Relaxed structures: Fdd2 PdF4(100) on P63/mmc MoTe2(0001)

3 cells of PdF4(100) on 7 of MoTe2(0001), with [013] along [5-4-10]; the film is strained by −0.6% and −3.0% in the plane and +1.5% along its normal. The learned potential PET-MAD placed the film on the substrate, for up to three pairs of terminations. DFT then relaxed up to 6 Å on each side of the interface, with the rest of the substrate held and the rest of the film rigid, and the same atoms of each slab alone.

The interface (120 F, 28 Mo, 30 Pd and 56 Te atoms), relaxed in r2SCAN+rVV10:
234
Lattice="-1.7729 9.2123 0 -7.0916 -6.1415 0 0 0 64" pbc="T T F"
Te -7.097 -2.047 6.76
Te -3.551 -2.047 6.76
Te -5.324 1.024 6.76
Te -1.778 1.024 6.76
Te -7.097 4.094 6.76
Te -3.551 4.094 6.76
Te -1.778 7.165 6.76
Mo -7.099 -4.094 8.549
Mo -5.326 -1.023 8.549
Mo -1.78 -1.023 8.549
Mo -7.099 2.048 8.549
Mo -3.553 2.048 8.549
Mo -5.326 5.119 8.549
Mo -1.78 5.119 8.549
Te -7.098 -2.047 10.343
Te -3.552 -2.047 10.343
Te -5.325 1.023 10.343
Te -1.779 1.023 10.343
Te -7.098 4.094 10.343
Te -3.552 4.094 10.343
Te -1.779 7.165 10.343
Te -7.092 -4.094 13.821
Te -5.319 -1.024 13.821
Te -1.773 -1.024 13.821
Te -7.092 2.047 13.821
Te -3.546 2.047 13.821
Te -5.319 5.118 13.821
Te -1.773 5.118 13.821
Mo -7.092 -2.047 15.616
Mo -3.546 -2.047 15.616
Mo -5.319 1.024 15.616
Mo -1.773 1.024 15.616
Mo -7.092 4.094 15.616
Mo -3.546 4.094 15.616
Mo -1.773 7.165 15.616
Te -7.092 -4.094 17.412
Te -5.319 -1.024 17.412
Te -1.773 -1.024 17.412
Te -7.092 2.047 17.412
Te -3.546 2.047 17.412
Te -5.319 5.118 17.412
Te -1.773 5.118 17.412
Te -7.092 -2.047 20.941
Te -3.546 -2.047 20.941
Te -5.319 1.024 20.941
Te -1.773 1.024 20.941
Te -7.092 4.094 20.941
Te -3.546 4.094 20.941
Te -1.773 7.165 20.941
Mo -7.092 -4.094 22.736
Mo -5.319 -1.024 22.736
Mo -1.773 -1.024 22.736
Mo -7.092 2.047 22.736
Mo -3.546 2.047 22.736
Mo -5.319 5.118 22.736
Mo -1.773 5.118 22.736
Te -7.092 -2.047 24.531
Te -3.546 -2.047 24.531
Te -5.319 1.024 24.531
Te -1.773 1.024 24.531
Te -7.092 4.094 24.531
Te -3.546 4.094 24.531
Te -1.773 7.165 24.531
Te -7.099 -4.095 27.966
Te -5.305 -1.069 27.968
Te -1.773 -1.027 27.983
Te -7.081 2.017 27.966
Te -3.518 1.998 27.973
Te -5.268 5.117 27.969
Te -1.762 5.074 27.968
Mo -7.072 4.122 29.718
Mo -7.08 -2.063 29.779
Mo -3.534 -2.047 29.792
Mo -5.291 0.96 29.753
Mo -1.751 1.009 29.801
Mo -3.525 4.027 29.771
Mo -1.8 7.122 29.753
Te -7.092 2.047 31.398
Te -5.301 5.074 31.523
Te -7.039 -4.108 31.575
Te -5.315 -1.044 31.608
Te -1.756 -1.04 31.597
Te -3.554 1.993 31.6
Te -1.782 5.092 31.558
F -6.715 0.895 33.631
F -3.557 -2.879 33.675
F -1.611 2.142 33.668
F -6.07 3.471 33.742
F -8.593 2.73 33.985
F -7.813 -1.544 34.053
F -2.983 -0.303 34.067
F -3.307 4.038 34.333
F -5.352 -1.23 34.743
Pd -6.997 2.264 34.925
Pd -1.714 3.377 35.091
Pd -3.603 -1.709 35.172
F -3.516 6.863 35.613
F -7.082 -3.567 35.716
F -5.279 1.655 35.71
F -7.896 0.901 36.035
F -2.6 1.948 36.121
F -4.242 -3.272 36.197
F -7.253 3.522 36.422
F -1.821 4.609 36.59
F -3.591 -0.498 36.699
Pd -5.824 -3.883 37.231
Pd -2.315 6.448 37.192
Pd -4.085 1.327 37.274
F -4.461 3.01 37.939
F -2.68 8.117 37.884
F -6.162 -2.231 37.985
F -7.15 -4.758 38.423
F -3.589 5.521 38.447
F -5.364 0.382 38.469
F -8.015 -0.167 38.567
F -2.695 0.842 38.621
F -7.108 2.344 38.629
F -1.787 3.367 38.648
F -6.227 4.885 38.604
F -3.553 -1.753 38.659
Pd -6.846 0.871 39.706
Pd -1.517 1.894 39.715
Pd -5.065 5.98 39.712
F -4.737 -2.879 40.805
F -6.501 -0.769 40.802
F -1.183 0.254 40.802
F -8.283 1.215 40.805
F -2.964 2.239 40.805
F -4.728 4.349 40.802
F -7.388 -3.327 40.926
F -3.849 -0.317 40.928
F -5.615 1.791 40.926
F -7.395 3.778 40.928
F -2.076 4.801 40.928
F -3.842 6.909 40.926
Pd -7.713 -1.681 42.02
Pd -2.394 -0.657 42.02
Pd -5.94 3.437 42.02
F -6.137 -2.234 43.123
F -7.991 -0.214 43.113
F -2.672 0.81 43.113
F -4.364 2.884 43.123
F -6.218 4.904 43.113
F -2.592 8.002 43.123
F -7.105 -4.818 43.238
F -3.475 -1.719 43.225
F -5.332 0.3 43.238
F -7.021 2.375 43.225
F -1.702 3.399 43.225
F -3.559 5.418 43.238
Pd -5.056 -1.169 44.33
Pd -8.601 2.926 44.33
Pd -3.283 3.949 44.33
F -4.728 -2.816 45.42
F -6.51 -0.832 45.424
F -1.191 0.192 45.424
F -8.274 1.278 45.42
F -2.955 2.302 45.42
F -4.737 4.286 45.424
F -7.395 -3.388 45.547
F -3.842 -0.256 45.544
F -5.622 1.73 45.547
F -7.388 3.839 45.544
F -2.069 4.862 45.544
F -3.849 6.848 45.547
Pd -5.94 -3.728 46.638
Pd -4.167 1.39 46.638
Pd -2.394 6.508 46.638
F -6.218 -2.261 47.732
F -7.91 -0.187 47.742
F -2.592 0.836 47.742
F -4.445 2.857 47.732
F -6.137 4.931 47.742
F -2.672 7.975 47.732
F -7.021 -4.79 47.844
F -5.248 0.328 47.844
F -3.475 5.446 47.844
F -3.559 -1.747 47.856
F -7.105 2.347 47.856
F -1.787 3.371 47.856
Pd -6.829 0.879 48.948
Pd -1.51 1.902 48.948
Pd -5.056 5.996 48.948
F -4.737 -2.879 50.042
F -6.501 -0.769 50.039
F -1.183 0.254 50.039
F -8.283 1.215 50.042
F -2.964 2.239 50.042
F -4.728 4.349 50.039
F -7.388 -3.327 50.163
F -3.849 -0.317 50.165
F -5.615 1.791 50.163
F -7.395 3.778 50.165
F -2.076 4.801 50.165
F -3.842 6.909 50.163
Pd -7.713 -1.681 51.257
Pd -2.394 -0.657 51.257
Pd -5.94 3.437 51.257
F -3.623 -1.708 52.334
F -7.997 -0.174 52.273
F -2.678 0.849 52.273
F -7.168 2.386 52.334
F -1.85 3.41 52.334
F -6.224 4.944 52.273
F -6.286 -2.143 52.653
F -4.513 2.975 52.653
F -2.74 8.092 52.653
F -7.059 -4.683 53.103
F -5.286 0.435 53.103
F -3.513 5.553 53.103
Pd -4.907 -1.254 53.763
Pd -8.452 2.841 53.763
Pd -3.134 3.864 53.763
F -4.435 -3.094 54.32
F -7.981 1.001 54.32
F -2.662 2.024 54.32
F -3.357 -0.712 54.765
F -6.903 3.383 54.765
F -1.584 4.406 54.765
F -6.071 -0.926 55.289
F -0.752 0.098 55.289
F -4.298 4.192 55.289
Pd -7.932 -0.206 55.876
Pd -2.613 0.817 55.876
Pd -6.159 4.912 55.876
F -6.097 -3.763 56.3
F -4.324 1.354 56.3
F -2.551 6.472 56.3
F -3.579 -2.981 56.88
F -7.125 1.113 56.88
F -1.806 2.137 56.88
F -7.858 -1.381 57.266
F -2.539 -0.357 57.266
F -6.085 3.737 57.266

The strained slab of Fdd2 PdF4(100) alone (120 F and 30 Pd atoms), relaxed in r2SCAN+rVV10:
150
Lattice="-1.7729 9.2123 0 -7.0916 -6.1415 0 0 0 38.4" pbc="T T F"
F -6.9 1.133 7.445
F -1.582 2.156 7.445
F -5.127 6.251 7.445
F -7.901 -1.479 7.913
F -2.582 -0.455 7.913
F -6.128 3.639 7.914
F -5.144 -1.177 8.233
F -8.69 2.917 8.233
F -3.372 3.94 8.233
Pd -3.506 -1.751 8.823
Pd -7.051 2.343 8.824
Pd -1.733 3.366 8.823
F -7.009 -3.584 9.458
F -5.236 1.534 9.458
F -3.464 6.652 9.458
F -4.29 -3.273 9.899
F -7.836 0.821 9.899
F -2.518 1.845 9.899
F -3.637 -0.538 10.398
F -7.183 3.557 10.398
F -1.864 4.58 10.397
Pd -5.815 -3.816 10.95
Pd -4.042 1.301 10.951
Pd -2.27 6.419 10.95
F -6.176 -2.106 11.585
F -4.403 3.012 11.585
F -2.63 8.129 11.585
F -7.135 -4.685 12.15
F -5.362 0.433 12.15
F -3.589 5.551 12.149
F -8.025 -0.169 12.337
F -2.706 0.854 12.337
F -6.252 4.949 12.337
F -3.552 -1.719 12.398
F -7.098 2.375 12.398
F -1.78 3.399 12.398
Pd -6.834 0.891 13.439
Pd -1.515 1.914 13.439
Pd -5.061 6.009 13.438
F -4.73 -2.871 14.531
F -6.495 -0.761 14.528
F -1.176 0.262 14.528
F -8.276 1.223 14.531
F -2.957 2.247 14.531
F -4.722 4.357 14.528
F -7.381 -3.319 14.652
F -3.842 -0.309 14.654
F -5.608 1.799 14.652
F -7.388 3.786 14.654
F -2.07 4.809 14.654
F -3.835 6.917 14.652
Pd -7.706 -1.673 15.746
Pd -2.388 -0.649 15.746
Pd -5.934 3.445 15.746
F -6.131 -2.226 16.849
F -7.984 -0.206 16.839
F -2.665 0.818 16.839
F -4.358 2.892 16.849
F -6.211 4.912 16.839
F -2.585 8.01 16.849
F -7.099 -4.81 16.964
F -3.469 -1.711 16.952
F -5.326 0.308 16.964
F -7.014 2.383 16.952
F -1.696 3.407 16.952
F -3.553 5.426 16.964
Pd -5.049 -1.161 18.056
Pd -8.595 2.934 18.056
Pd -3.276 3.957 18.056
F -4.722 -2.808 19.147
F -6.503 -0.824 19.15
F -1.184 0.199 19.15
F -8.268 1.286 19.147
F -2.949 2.309 19.147
F -4.73 4.294 19.15
F -7.388 -3.38 19.273
F -3.835 -0.248 19.27
F -5.615 1.738 19.273
F -7.381 3.846 19.27
F -2.062 4.87 19.27
F -3.842 6.856 19.273
Pd -5.934 -3.72 20.364
Pd -4.161 1.398 20.364
Pd -2.388 6.516 20.364
F -6.211 -2.253 21.458
F -7.904 -0.179 21.468
F -2.585 0.844 21.468
F -4.438 2.865 21.458
F -6.131 4.939 21.468
F -2.665 7.983 21.458
F -7.014 -4.782 21.57
F -3.553 -1.739 21.582
F -5.242 0.336 21.57
F -7.099 2.355 21.582
F -1.78 3.379 21.582
F -3.469 5.454 21.57
Pd -6.822 0.886 22.674
Pd -1.503 1.91 22.674
Pd -5.049 6.004 22.674
F -4.73 -2.871 23.768
F -6.495 -0.761 23.765
F -1.176 0.262 23.765
F -8.276 1.223 23.768
F -2.957 2.247 23.768
F -4.722 4.357 23.765
F -7.381 -3.319 23.889
F -3.842 -0.309 23.891
F -5.608 1.799 23.889
F -7.388 3.786 23.891
F -2.07 4.809 23.891
F -3.835 6.917 23.889
Pd -7.706 -1.673 24.983
Pd -2.388 -0.649 24.983
Pd -5.934 3.445 24.983
F -7.99 -0.167 26
F -2.671 0.857 26
F -6.217 4.951 26
F -3.616 -1.7 26.061
F -7.162 2.394 26.061
F -1.843 3.418 26.061
F -6.279 -2.136 26.379
F -4.506 2.982 26.379
F -2.733 8.1 26.379
F -7.052 -4.675 26.829
F -5.279 0.443 26.829
F -3.507 5.561 26.829
Pd -4.9 -1.246 27.489
Pd -8.446 2.848 27.489
Pd -3.127 3.872 27.489
F -4.428 -3.086 28.046
F -7.974 1.009 28.046
F -2.655 2.032 28.046
F -3.35 -0.704 28.491
F -6.896 3.391 28.491
F -1.577 4.414 28.491
F -6.064 -0.918 29.015
F -0.745 0.105 29.015
F -4.291 4.2 29.015
Pd -7.926 -0.198 29.602
Pd -2.607 0.825 29.602
Pd -6.153 4.919 29.602
F -6.09 -3.756 30.026
F -4.317 1.362 30.026
F -2.545 6.48 30.026
F -3.573 -2.973 30.606
F -7.119 1.121 30.606
F -1.8 2.145 30.606
F -7.851 -1.373 30.992
F -2.532 -0.35 30.992
F -6.078 3.745 30.992
